Relaxed structures from a DFT study of an O vacancy near the interface of Al2O3 on Al0.25Ga0.75N(0001)

They can include metastable forms and reference structures, such as a clean host or a free molecule. Learned potentials proposed many of the starting structures, and made any amorphous part.

A reaction's end (Al71Ga56H5N75O78, charge +1), relaxed in r2SCAN:
285
Lattice="11.4785 0 0 -0.4415 11.47 0 -0.3357 -0.4538 23.5157" pbc="T T T"
N 3.494 0.884 0.021
N 5.576 3.179 0.036
N 2.526 4 0.129
N 10.948 4.796 0.128
N 7.841 5.496 0.065
N 0.802 10.09 0.064
N 0.356 1.683 0.205
N 8.722 2.399 0.155
N 4.71 6.292 0.205
N 6.918 8.592 0.185
N 6.536 0.164 0.32
N 1.733 7.081 0.284
N 10.039 7.843 0.327
N 3.947 9.326 0.256
N 9.113 10.921 0.333
Al 5.176 1.459 0.736
Ga 2.181 2.178 0.734
Ga 7.348 3.721 0.696
Ga 10.474 3.005 0.763
Ga 4.321 4.464 0.776
Ga 1.22 5.255 0.821
Ga 9.567 6.002 0.821
Ga 6.538 6.763 0.789
Ga 2.565 10.623 0.771
Ga 10.956 11.339 0.815
Al 8.283 0.72 0.89
Al 3.484 7.572 0.856
Ga 0.353 8.352 0.861
Ga 8.665 9.091 0.908
Al 5.665 9.837 0.867
N 5.173 1.396 2.679
N 2.155 2.171 2.708
N 10.515 2.972 2.714
N 7.397 3.729 2.693
N 4.317 4.492 2.732
N 6.523 6.8 2.741
N 3.398 7.561 2.741
N 2.554 10.669 2.729
N 8.241 0.685 2.767
N 1.24 5.306 2.77
N 9.611 6.016 2.771
N 0.393 8.307 2.801
N 8.725 9.091 2.822
N 5.661 9.894 2.752
N 10.949 11.372 2.756
Al 6.504 0.184 3.35
Al 3.445 0.933 3.344
Ga 5.639 3.197 3.332
Ga 0.366 1.7 3.361
Ga 8.734 2.478 3.364
Ga 2.551 3.978 3.354
Ga 10.949 4.75 3.39
Ga 7.832 5.504 3.368
Ga 4.754 6.285 3.362
Al 1.685 7.048 3.386
Ga 10.068 7.808 3.395
Ga 6.952 8.582 3.415
Ga 3.872 9.364 3.36
Ga 0.809 10.116 3.404
Ga 9.164 10.892 3.402
N 6.526 0.178 5.251
N 3.412 0.898 5.261
N 0.318 1.727 5.32
N 8.788 2.482 5.324
N 5.651 3.219 5.293
N 2.553 3.982 5.309
N 7.816 5.548 5.32
N 4.803 6.318 5.319
N 1.674 7.04 5.286
N 10.038 7.84 5.348
N 3.849 9.387 5.313
N 10.931 4.711 5.352
N 6.995 8.565 5.364
N 0.833 10.129 5.35
N 9.176 10.841 5.356
Ga 8.289 0.685 5.931
Ga 5.183 1.431 5.907
Ga 2.107 2.195 5.947
Ga 7.423 3.742 5.931
Ga 4.33 4.516 5.907
Ga 9.607 6.027 5.937
Al 6.538 6.811 5.919
Ga 3.441 7.581 5.932
Ga 0.353 8.329 5.942
Al 8.736 9.088 5.945
Ga 5.643 9.867 5.932
Al 2.56 10.633 5.93
Ga -0.083 -0.079 5.962
Al 10.51 2.963 5.953
Ga 1.228 5.259 5.954
N 6.55 6.817 7.802
N 8.758 9.1 7.845
N 2.58 10.61 7.833
N -0.045 -0.045 7.923
N 8.295 0.715 7.894
N 5.172 1.445 7.862
N 2.073 2.234 7.929
N 10.51 2.912 7.868
N 7.452 3.715 7.888
N 4.289 4.511 7.855
N 1.262 5.231 7.934
N 9.62 6.014 7.886
N 3.453 7.624 7.89
N 0.361 8.318 7.894
N 5.601 9.873 7.887
Ga 5.644 3.236 8.436
Ga 6.515 0.194 8.507
Ga 3.406 0.925 8.51
Al 0.344 1.696 8.536
Al 8.759 2.46 8.467
Al 2.587 3.978 8.476
Ga 10.921 4.726 8.509
Ga 7.832 5.546 8.511
Ga 4.801 6.317 8.459
Ga 1.695 7.056 8.505
Ga 10.069 7.797 8.505
Ga 6.971 8.602 8.485
Al 3.869 9.382 8.479
Ga 0.821 10.1 8.531
Ga 9.204 10.892 8.495
N 8.792 2.478 10.356
N 5.622 3.263 10.377
N 2.67 3.99 10.39
N 4.828 6.305 10.38
N 6.958 8.704 10.421
N 3.869 9.418 10.385
N 9.235 10.9 10.446
N 6.473 0.211 10.483
N 3.376 0.891 10.49
N 0.32 1.694 10.489
N 10.904 4.704 10.498
N 7.802 5.56 10.46
N 1.711 7.036 10.49
N 10.077 7.764 10.462
N 0.866 10.052 10.503
Ga 7.418 3.732 10.911
Al 4.414 4.574 10.938
Ga 1.26 5.21 10.897
Ga 5.13 1.515 11.025
Al 10.475 2.936 11.04
Ga 3.521 7.59 10.953
Ga 8.765 9.124 10.977
Al 5.617 9.909 10.974
Ga 8.297 0.695 11.06
Ga 2.099 2.24 11.051
Ga 9.544 6.006 11.141
Ga 0.356 8.264 11.126
Al 2.566 10.601 11.117
Ga -0.04 -0.164 11.159
Ga 6.543 6.918 11.31
H 8.347 0.708 12.597
O 4.743 4.726 12.714
O 5.364 9.84 12.731
O 7.336 3.353 12.753
O 1.255 5.024 12.754
O 3.866 7.415 12.796
O 9.09 8.985 12.816
O 4.724 2.004 12.868
O 10.425 2.987 12.875
O 2.623 10.763 12.93
O 1.868 2.433 12.981
O 8.987 6.08 13.015
O -0.21 10.76 12.974
O 0.232 7.896 13.057
Al 8.228 7.635 13.502
Al 5.692 3.35 13.587
Al 5.298 8.25 13.638
Al 8.776 2.837 13.717
Al 0.534 3.576 13.665
Al 3.83 5.889 13.725
Al 0.813 6.396 13.801
Al 4.189 10.661 13.833
Al 10.628 9.25 13.9
Al 3.306 2.192 13.988
Al 1.603 -0.271 14.184
O 8.676 1.287 14.628
O -0.382 5.332 14.575
H 5.988 5.991 14.628
O 2.381 6.221 14.705
O 6.962 8.443 14.677
O 5.53 0.34 14.812
O 4.08 3.631 14.819
Al 9.319 5.681 14.804
O 5.186 6.554 14.768
O 4.284 9.191 14.87
O 3.079 0.733 15.015
O 0.439 0.835 15.037
O 8.962 3.943 15.038
O 9.564 7.581 14.987
O 6.609 2.89 15.089
O 0.77 9.69 15.116
O 9.505 10.21 15.07
Al 10.175 0.468 15.239
Al 7.025 1.061 15.413
O 0.875 3.374 15.404
O 7.424 5.826 15.521
Al 8.047 9.538 15.758
Al 7.458 4.079 16.197
Al 6.654 7.308 16.152
Al -0.133 4.726 16.321
Al 4.499 0.755 16.35
O 7.253 10.956 16.358
Al 2.283 6.368 16.477
Al 0.561 1.933 16.551
Al 4.313 3.883 16.581
Al 4.012 9.021 16.581
O 2.487 8.114 16.744
O 10.316 1.274 16.771
O 9.684 5.67 16.773
Al 0.986 9.168 16.774
O 0.646 6.181 16.866
Al 9.708 7.458 16.91
O 6.156 1.304 17.02
O 8.019 8.198 16.955
O 3.822 2.278 17.122
O 5.902 4.413 17.233
O 5.293 7.876 17.181
O 3.228 5.131 17.288
O 10.801 8.818 17.28
O 3.942 10.655 17.276
O -0.218 3.405 17.538
O 8.47 3.676 17.66
Al 7.172 0.244 17.901
Al 9.603 2.366 17.944
O 1.51 1.324 17.984
O 1.564 9.826 18.367
O 8.485 1.076 18.62
Al 9.065 5.227 18.55
Al 3.273 2.239 18.813
O 9.727 7.108 18.811
Al 5.055 7.564 18.954
Al 10.278 9.227 18.97
Al 1.518 -0.069 19.111
Al 5.877 4.532 19.068
O 5.894 10.683 19.065
O 2.093 3.589 19.199
O 3.737 8.727 19.208
O 8.672 10.01 19.191
Al 4.077 10.572 19.219
O -0.638 10.933 19.188
Al 0.263 3.366 19.336
Al 2.913 5.214 19.264
O 4.634 5.905 19.294
O 1.681 6.562 19.332
O 3.4 0.529 19.458
O 10.539 2.064 19.476
O 4.776 3.181 19.531
O 10.637 4.847 19.458
Al 1.935 8.369 19.515
Al 9.835 0.39 19.569
O 7.52 5.121 19.559
Al -0.193 6.569 19.679
Al 7.104 9.599 19.727
O 6.5 8.001 19.773
O 0.109 8.421 19.932
O 1.58 -0.341 21.021
O 6.708 1.995 21.213
O 0.534 3.534 21.213
O 3.03 5.037 21.176
O 3.974 10.519 21.177
O 9.275 0.52 21.287
O 2.045 8.587 21.329
O 3.39 2.201 21.429
Al 5.218 2.844 21.435
O 5.784 4.678 21.406
O 10.801 6.28 21.441
O 8.929 3.767 21.469
Al 7.584 5.044 21.52
O 7.227 9.666 21.491
Al 3.177 0.375 21.564
O 8.013 6.842 21.593
O 4.814 7.556 21.572
O 10.016 9.194 21.612
Al 0.469 9.521 21.636
Al 10.584 4.461 21.741
Al 8.324 2.036 21.778
Al 2.225 3.552 21.767
Al 6.618 7.985 21.763
Al 4.458 5.808 21.86
Al 3.661 8.918 21.915
Al 9.623 7.456 22.02
Al 8.739 10.39 22.034
H 0.014 1.207 22.698
H 6.231 -0.305 22.81
H 1.363 6.645 22.779

A reaction's end (Al71Ga56H5N75O78, charge +1), relaxed in HSE06:
285
Lattice="11.4785 0 0 -0.4415 11.47 0 -0.3357 -0.4538 23.5157" pbc="T T T"
N 3.487 0.887 0.021
N 5.572 3.182 0.049
N 2.524 4.003 0.129
N 10.946 4.797 0.13
N 7.837 5.496 0.075
N 0.8 10.092 0.071
N 0.353 1.684 0.213
N 8.719 2.399 0.163
N 4.705 6.293 0.213
N 6.913 8.594 0.193
N 6.53 0.164 0.329
N 1.729 7.083 0.292
N 10.035 7.846 0.333
N 3.939 9.329 0.261
N 9.111 10.923 0.338
Al 5.17 1.46 0.736
Ga 2.179 2.182 0.733
Ga 7.343 3.72 0.697
Ga 10.471 3.006 0.763
Ga 4.316 4.466 0.776
Ga 1.218 5.257 0.818
Ga 9.564 6.002 0.819
Ga 6.533 6.765 0.79
Ga 2.561 10.627 0.77
Ga 10.953 11.341 0.819
Al 8.278 0.719 0.892
Al 3.48 7.574 0.86
Ga 0.349 8.354 0.862
Ga 8.66 9.094 0.908
Al 5.658 9.836 0.871
N 5.166 1.394 2.682
N 2.149 2.17 2.709
N 10.51 2.97 2.716
N 7.392 3.727 2.698
N 4.311 4.492 2.737
N 6.516 6.799 2.746
N 3.394 7.561 2.747
N 2.547 10.668 2.731
N 8.236 0.682 2.771
N 1.234 5.303 2.77
N 9.605 6.014 2.774
N 0.386 8.307 2.804
N 8.718 9.09 2.825
N 5.654 9.89 2.757
N 10.943 11.37 2.761
Al 6.496 0.182 3.346
Al 3.438 0.931 3.343
Ga 5.633 3.193 3.326
Ga 0.36 1.698 3.359
Ga 8.729 2.475 3.359
Ga 2.545 3.976 3.351
Ga 10.944 4.747 3.386
Ga 7.825 5.503 3.365
Ga 4.748 6.284 3.361
Al 1.677 7.045 3.383
Ga 10.061 7.807 3.391
Ga 6.947 8.578 3.414
Ga 3.864 9.366 3.357
Ga 0.804 10.116 3.404
Ga 9.157 10.888 3.401
N 6.518 0.174 5.251
N 3.403 0.896 5.263
N 0.311 1.721 5.319
N 8.78 2.474 5.322
N 5.642 3.212 5.289
N 2.543 3.976 5.307
N 10.925 4.706 5.349
N 7.808 5.543 5.323
N 4.794 6.314 5.324
N 1.665 7.035 5.285
N 10.031 7.838 5.347
N 3.841 9.386 5.313
N 6.986 8.561 5.368
N 0.824 10.126 5.351
N 9.169 10.835 5.358
Ga 8.282 0.679 5.927
Ga 5.175 1.426 5.904
Ga 2.096 2.191 5.944
Al 10.503 2.957 5.947
Ga 7.413 3.732 5.919
Ga 4.319 4.505 5.895
Ga 9.602 6.023 5.924
Al 6.53 6.806 5.919
Ga 3.429 7.581 5.922
Ga 0.346 8.326 5.937
Al 8.729 9.083 5.943
Ga 5.633 9.865 5.925
Al 2.551 10.631 5.927
Ga 11.388 -0.082 5.96
Ga 1.222 5.252 5.951
N 4.275 4.496 7.842
N 6.538 6.809 7.815
N 2.57 10.605 7.832
N -0.057 -0.052 7.922
N 8.283 0.705 7.891
N 5.164 1.44 7.861
N 2.062 2.227 7.926
N 10.501 2.905 7.862
N 7.439 3.699 7.877
N 1.255 5.225 7.934
N 9.619 6.008 7.872
N 3.438 7.621 7.883
N 0.35 8.312 7.891
N 8.744 9.094 7.851
N 5.593 9.871 7.884
Ga 5.631 3.23 8.436
Ga 4.765 6.296 8.418
Ga 6.504 0.189 8.511
Ga 3.397 0.921 8.506
Al 0.334 1.689 8.535
Al 8.752 2.448 8.456
Al 2.576 3.968 8.477
Ga 10.912 4.715 8.501
Ga 7.843 5.518 8.466
Ga 1.683 7.051 8.504
Ga 10.061 7.789 8.499
Ga 6.956 8.612 8.469
Al 3.86 9.38 8.472
Ga 0.809 10.093 8.527
Ga 9.196 10.889 8.493
N 8.783 2.468 10.343
N 4.786 6.28 10.35
N 5.61 3.263 10.378
N 2.66 3.98 10.393
N 7.815 5.53 10.425
N 6.93 8.683 10.445
N 3.858 9.419 10.375
N 9.217 10.885 10.444
N 6.465 0.2 10.485
N 3.37 0.891 10.481
N 0.31 1.683 10.49
N 10.884 4.699 10.482
N 1.706 7.028 10.488
N 10.066 7.753 10.454
N 0.847 10.041 10.496
Ga 7.41 3.704 10.914
Ga 1.244 5.199 10.89
Ga 5.124 1.511 11.024
Al 10.465 2.929 11.036
Al 4.393 4.554 10.976
Ga 6.519 6.849 10.99
Ga 3.506 7.603 10.952
Ga 8.766 9.11 10.982
Al 5.579 9.916 11.024
Ga 8.289 0.69 11.056
Ga 2.089 2.23 11.06
Ga 0.347 8.253 11.133
Al 2.546 10.602 11.098
Ga -0.054 -0.175 11.162
Ga 9.545 6.002 11.153
H 8.346 0.726 12.597
H 6.673 7.146 12.623
O 4.77 4.762 12.743
O 1.182 4.996 12.724
O 7.345 3.353 12.75
O 3.962 7.485 12.757
O 9.104 8.968 12.806
O 5.292 9.906 12.777
O 4.74 2.012 12.855
O 10.415 2.972 12.864
O 2.567 10.777 12.892
O 1.879 2.428 12.989
O 8.963 6.102 13.009
O 0.242 7.877 13.048
O -0.235 10.752 12.978
Al 5.707 3.368 13.624
Al 8.321 7.655 13.613
Al 8.771 2.826 13.735
Al 0.515 3.568 13.663
Al 4.006 6.022 13.776
Al 0.837 6.37 13.789
Al 5.171 8.393 13.808
Al 10.639 9.237 13.926
Al 4.098 10.825 13.877
Al 3.326 2.182 13.983
Al 1.147 11.165 14.168
O 8.708 1.266 14.627
O -0.375 5.33 14.568
O 2.435 6.202 14.632
O 6.98 8.504 14.601
O 5.576 0.411 14.836
O 4.15 3.554 14.838
Al 9.324 5.659 14.819
O 5.148 6.82 14.835
O 3.158 0.656 14.946
O 4.179 9.377 14.934
O 9.599 7.581 14.982
O 0.469 0.798 15.071
O 6.686 2.9 15.087
O 9.021 3.92 15.051
O 0.738 9.652 15.102
O 9.485 10.191 15.084
Al 10.193 0.445 15.256
Al 7.073 1.087 15.442
O 0.862 3.353 15.395
O 7.509 5.821 15.508
Al 8.005 9.536 15.773
Al 6.523 7.217 15.988
Al 7.494 4.113 16.189
Al -0.113 4.733 16.316
Al 4.566 0.767 16.38
Al 2.35 6.359 16.412
O 7.262 10.974 16.384
Al 0.563 1.936 16.562
Al 4.349 3.866 16.589
Al 4 9.055 16.637
O 2.495 8.108 16.729
O 10.328 1.284 16.772
O 9.736 5.678 16.786
O 0.721 6.167 16.807
Al 0.965 9.111 16.76
Al 9.637 7.46 16.916
O 7.955 8.156 16.892
O 6.198 1.337 17.05
O 3.832 2.263 17.127
O 5.928 4.421 17.23
O 5.3 7.927 17.19
O 3.261 5.122 17.269
O 10.778 8.789 17.282
O 3.966 10.694 17.333
O -0.197 3.414 17.545
O 8.493 3.694 17.664
Al 7.191 0.256 17.927
Al 9.622 2.381 17.947
O 1.526 1.33 17.994
O 1.545 9.809 18.343
O 8.509 1.09 18.631
Al 9.072 5.232 18.558
Al 3.262 2.238 18.812
O 9.705 7.098 18.823
Al 5.066 7.582 18.933
Al 10.286 9.236 18.964
Al 1.527 -0.079 19.102
Al 5.881 4.545 19.062
O 5.915 10.704 19.098
O 2.102 3.599 19.203
O 3.736 8.741 19.211
O 8.681 10.009 19.2
Al 4.097 10.586 19.247
O -0.633 10.939 19.183
Al 0.274 3.379 19.339
Al 2.919 5.226 19.251
O 4.639 5.922 19.287
O 1.67 6.565 19.331
O 3.393 0.531 19.482
O 10.558 2.072 19.479
O 4.776 3.195 19.528
O 10.64 4.85 19.473
Al 1.932 8.369 19.509
Al 9.85 0.404 19.577
O 7.523 5.113 19.573
Al -0.204 6.575 19.686
Al 7.114 9.6 19.74
O 6.485 8.016 19.801
O 0.101 8.422 19.935
O 1.579 -0.349 21.019
O 6.706 2.012 21.226
O 0.541 3.547 21.217
O 3.035 5.046 21.173
O 3.973 10.522 21.19
O 9.279 0.526 21.293
O 2.04 8.588 21.326
O 3.395 2.208 21.434
Al 5.215 2.858 21.43
O 5.779 4.685 21.419
O 10.791 6.285 21.447
O 8.929 3.768 21.482
Al 7.58 5.043 21.522
O 7.238 9.665 21.504
Al 3.172 0.379 21.558
O 8.005 6.842 21.607
O 4.808 7.561 21.593
O 10.021 9.198 21.627
Al 0.469 9.52 21.637
Al 10.583 4.466 21.737
Al 8.32 2.041 21.786
Al 2.232 3.563 21.762
Al 6.612 7.989 21.766
Al 4.456 5.815 21.863
Al 3.654 8.918 21.916
Al 9.614 7.46 22.024
Al 8.745 10.395 22.037
H 0.01 1.207 22.709
H 6.226 -0.31 22.821
H 1.365 6.651 22.789

A reaction's end (Al71Ga56H5N75O78, charge +1), relaxed in HSE06:
285
Lattice="11.4785 0 0 -0.4415 11.47 0 -0.3357 -0.4538 23.5157" pbc="T T T"
N 3.486 0.887 0.024
N 5.57 3.182 0.048
N 2.523 4.003 0.13
N 10.946 4.798 0.135
N 7.836 5.497 0.076
N 0.797 10.092 0.072
N 0.352 1.686 0.213
N 8.719 2.402 0.164
N 4.705 6.293 0.212
N 6.912 8.595 0.193
N 6.53 0.166 0.327
N 1.729 7.084 0.292
N 10.034 7.847 0.331
N 3.94 9.331 0.26
N 9.111 10.924 0.336
Al 5.169 1.461 0.737
Ga 2.179 2.182 0.734
Ga 7.342 3.721 0.698
Ga 10.471 3.007 0.766
Ga 4.315 4.467 0.776
Ga 1.219 5.258 0.821
Ga 9.563 6.005 0.82
Ga 6.532 6.767 0.789
Ga 2.561 10.627 0.77
Ga 10.952 11.343 0.816
Al 8.278 0.721 0.891
Al 3.481 7.576 0.858
Ga 0.349 8.355 0.862
Ga 8.66 9.096 0.906
Al 5.658 9.839 0.869
N 5.168 1.399 2.682
N 2.152 2.174 2.709
N 10.512 2.974 2.718
N 7.393 3.731 2.697
N 4.314 4.495 2.734
N 6.519 6.803 2.744
N 3.397 7.565 2.743
N 2.55 10.672 2.73
N 8.238 0.686 2.769
N 1.238 5.306 2.772
N 9.607 6.019 2.775
N 0.389 8.31 2.804
N 8.721 9.094 2.823
N 5.655 9.895 2.755
N 10.945 11.374 2.758
Al 6.498 0.186 3.345
Al 3.441 0.935 3.343
Ga 5.635 3.199 3.329
Ga 0.364 1.701 3.357
Ga 8.729 2.479 3.358
Ga 2.551 3.979 3.352
Ga 10.946 4.752 3.387
Ga 7.827 5.508 3.365
Ga 4.75 6.288 3.359
Al 1.683 7.05 3.381
Ga 10.063 7.811 3.391
Ga 6.948 8.584 3.41
Ga 3.866 9.369 3.357
Ga 0.807 10.121 3.401
Ga 9.16 10.893 3.398
N 6.522 0.182 5.249
N 3.409 0.902 5.262
N 0.319 1.725 5.316
N 8.782 2.482 5.32
N 5.646 3.221 5.291
N 2.555 3.981 5.307
N 7.813 5.551 5.322
N 4.8 6.32 5.318
N 1.676 7.042 5.281
N 10.036 7.845 5.349
N 3.844 9.39 5.311
N 0.829 10.134 5.347
N 10.931 4.713 5.352
N 6.989 8.569 5.36
N 9.173 10.844 5.353
Ga 8.285 0.685 5.925
Ga 5.18 1.435 5.904
Ga 2.103 2.198 5.945
Al 10.507 2.957 5.937
Ga 7.417 3.74 5.92
Ga 4.329 4.519 5.905
Ga 1.235 5.26 5.94
Ga 9.604 6.03 5.925
Al 6.532 6.816 5.914
Ga 3.441 7.585 5.929
Ga 0.358 8.333 5.926
Al 8.728 9.094 5.936
Ga 5.637 9.872 5.922
Al 2.557 10.637 5.925
Ga -0.087 -0.077 5.96
N 10.509 2.902 7.85
N 6.544 6.824 7.801
N 8.745 9.111 7.84
N 2.575 10.615 7.829
N -0.053 -0.047 7.923
N 8.287 0.715 7.89
N 5.17 1.452 7.861
N 2.07 2.237 7.929
N 7.445 3.713 7.879
N 4.291 4.516 7.854
N 1.274 5.233 7.92
N 9.626 6.016 7.883
N 3.454 7.625 7.889
N 0.369 8.322 7.878
N 5.595 9.88 7.873
Al 8.757 2.459 8.449
Ga 5.636 3.241 8.438
Ga 6.507 0.193 8.506
Ga 3.406 0.928 8.504
Al 0.342 1.692 8.535
Al 2.593 3.98 8.478
Ga 10.942 4.707 8.45
Ga 7.823 5.542 8.47
Ga 4.797 6.317 8.466
Ga 1.697 7.058 8.501
Ga 10.074 7.823 8.455
Ga 6.954 8.615 8.483
Al 3.867 9.388 8.47
Ga 0.818 10.103 8.524
Ga 9.196 10.899 8.497
N 8.79 2.48 10.337
N 5.622 3.278 10.386
N 2.679 3.99 10.396
N 10.925 4.682 10.437
N 7.821 5.555 10.435
N 4.836 6.309 10.391
N 10.088 7.791 10.419
N 6.931 8.727 10.422
N 3.858 9.429 10.37
N 6.465 0.216 10.477
N 3.379 0.898 10.48
N 0.317 1.688 10.494
N 1.713 7.033 10.486
N 0.852 10.05 10.493
N 9.217 10.899 10.456
Ga 7.42 3.722 10.885
Ga 1.27 5.205 10.892
Ga 9.602 6.01 10.871
Ga 3.526 7.606 10.949
Ga 8.284 0.703 11.048
Ga 5.131 1.521 11.019
Al 10.469 2.929 11.034
Al 4.415 4.587 10.98
Ga 8.743 9.118 10.976
Al 5.584 9.928 11.015
Ga 2.102 2.236 11.052
Ga 0.366 8.264 11.134
Al 2.552 10.607 11.095
Ga -0.053 -0.177 11.166
Ga 6.55 6.942 11.303
H 8.287 0.816 12.589
O 1.136 4.978 12.726
O 7.386 3.524 12.771
O 4.732 4.758 12.764
O 3.886 7.496 12.775
O 9.079 8.894 12.791
O 5.271 9.918 12.766
O 4.773 2.017 12.854
O 10.409 2.976 12.867
H 8.147 5.317 12.89
O 2.547 10.775 12.89
O 1.899 2.419 12.986
O 0.207 7.849 13.036
O -0.265 10.714 12.975
O 8.859 5.954 13.087
Al 8.106 7.64 13.515
Al 5.698 3.392 13.632
Al 0.529 3.524 13.647
Al 8.771 2.838 13.772
Al 3.974 6.033 13.78
Al 0.814 6.356 13.792
Al 5.167 8.377 13.773
Al 10.575 9.182 13.916
Al 4.083 10.808 13.879
Al 3.348 2.153 13.978
Al 1.122 11.125 14.16
O 8.713 1.262 14.625
O -0.409 5.384 14.612
O 2.404 6.175 14.646
O 6.918 8.523 14.639
O 5.57 0.395 14.834
O 5.123 6.806 14.84
O 3.158 0.636 14.946
O 4.164 3.515 14.855
O 9.503 7.57 14.95
O 4.162 9.357 14.92
Al 9.302 5.696 14.96
O 0.464 0.786 15.058
O 6.715 2.884 15.058
O 9.024 3.933 15.093
O 0.715 9.624 15.104
O 9.463 10.177 15.069
Al 10.189 0.425 15.254
Al 7.071 1.065 15.433
O 0.84 3.348 15.384
O 7.47 5.804 15.563
Al 7.987 9.521 15.767
Al 6.485 7.219 16.001
Al 7.471 4.087 16.219
Al -0.108 4.723 16.32
Al 4.559 0.754 16.378
Al 2.338 6.345 16.426
O 7.266 10.973 16.382
Al 0.556 1.922 16.559
Al 4.335 3.844 16.603
Al 3.984 9.045 16.621
O 2.479 8.096 16.731
O 10.324 1.271 16.768
O 9.722 5.705 16.823
Al 0.951 9.102 16.764
O 0.724 6.132 16.868
O 7.925 8.163 16.914
O 6.196 1.335 17.038
Al 9.596 7.484 16.954
O 3.821 2.242 17.139
O 5.916 4.376 17.248
O 5.273 7.917 17.2
O 3.261 5.109 17.276
O 10.759 8.79 17.288
O 3.961 10.681 17.329
O -0.205 3.403 17.542
O 8.493 3.692 17.681
Al 7.187 0.255 17.922
Al 9.622 2.374 17.945
O 1.513 1.319 17.991
O 1.536 9.802 18.343
O 8.505 1.088 18.628
Al 9.061 5.23 18.579
Al 3.258 2.23 18.825
O 9.691 7.116 18.852
Al 5.054 7.578 18.944
Al 10.277 9.23 18.985
Al 1.52 -0.086 19.103
Al 5.871 4.535 19.078
O 5.908 10.705 19.094
O 2.095 3.591 19.205
O 3.728 8.739 19.226
O 8.673 10.012 19.206
Al 4.091 10.58 19.245
O -0.639 10.933 19.192
Al 0.267 3.375 19.34
Al 2.913 5.219 19.257
O 4.634 5.915 19.293
O 1.674 6.562 19.35
O 3.385 0.522 19.482
O 10.553 2.068 19.479
O 4.767 3.185 19.54
O 10.637 4.852 19.469
Al 1.929 8.367 19.517
Al 9.843 0.4 19.578
O 7.513 5.112 19.581
Al -0.202 6.573 19.688
Al 7.106 9.601 19.739
O 6.478 8.015 19.801
O 0.103 8.419 19.941
O 1.575 -0.352 21.022
O 6.705 2.013 21.229
O 0.535 3.545 21.218
O 3.032 5.038 21.177
O 3.973 10.523 21.192
O 9.273 0.527 21.294
O 2.037 8.588 21.334
O 3.386 2.201 21.436
Al 5.21 2.852 21.439
O 5.776 4.681 21.419
O 10.789 6.282 21.449
O 8.928 3.77 21.484
Al 7.576 5.043 21.529
O 7.232 9.666 21.503
Al 3.168 0.374 21.56
O 8.001 6.842 21.608
O 4.805 7.558 21.592
O 10.017 9.196 21.622
Al 0.467 9.519 21.641
Al 10.581 4.466 21.744
Al 8.319 2.042 21.787
Al 2.226 3.557 21.765
Al 6.609 7.988 21.766
Al 4.453 5.812 21.863
Al 3.653 8.919 21.915
Al 9.612 7.458 22.021
Al 8.74 10.394 22.035
H 0.01 1.211 22.709
H 6.224 -0.307 22.819
H 1.363 6.651 22.789
